Relaxed crystal structures

Ba3Ag2S4 (C2/m), relaxed in r2SCAN:
{"group": "C2/m", "cell": {"a": 14.579, "b": 4.271, "c": 9.334, "beta": 124.1}, "sites": [["Ag", "4i", 0.3162, 0, 0.6247], ["Ba", "2a", 0, 0, 0], ["Ba", "4i", 0.3653, 0, 0.2767], ["S", "4i", 0.0837, 0, 0.4017], ["S", "4i", 0.3204, 0, 0.9061]]}

AgHgS (P21/c), relaxed in r2SCAN:
{"group": "P2_1/c", "cell": {"a": 4.18, "b": 5.095, "c": 13.681, "beta": 79.48}, "sites": [["Ag", "4e", 0.1101, 0.2307, 0.2866], ["Hg", "4e", 0.1409, 0.1738, 0.0481], ["S", "4e", 0.3905, 0.4907, 0.1443]]}

Y3AgS (Pnma), relaxed in r2SCAN:
{"group": "Pnma", "cell": {"a": 9.016, "b": 3.846, "c": 14.744}, "sites": [["Y", "4c", 0.0118, 0.25, 0.1083], ["Y", "4c", 0.1626, 0.25, 0.5442], ["Y", "4c", 0.3174, 0.25, 0.79], ["Ag", "4c", 0.4079, 0.25, 0.1921], ["S", "4c", 0.1779, 0.25, 0.9537]]}

Y3AgS (Pnma), relaxed in r2SCAN:
{"group": "Pnma", "cell": {"a": 7.487, "b": 10.242, "c": 6.719}, "sites": [["Ag", "4c", 0.1067, 0.25, 0.9446], ["S", "4b", 0, 0, 0.5], ["Y", "4c", 0.4647, 0.25, 0.143], ["Y", "8d", 0.3171, 0.0631, 0.6683]]}

Sc3AgS (Pnma), relaxed in r2SCAN:
{"group": "Pnma", "cell": {"a": 6.995, "b": 9.562, "c": 6.234}, "sites": [["Ag", "4c", 0.1022, 0.25, 0.945], ["S", "4b", 0, 0, 0.5], ["Sc", "4c", 0.466, 0.25, 0.1356], ["Sc", "8d", 0.3171, 0.058, 0.6667]]}
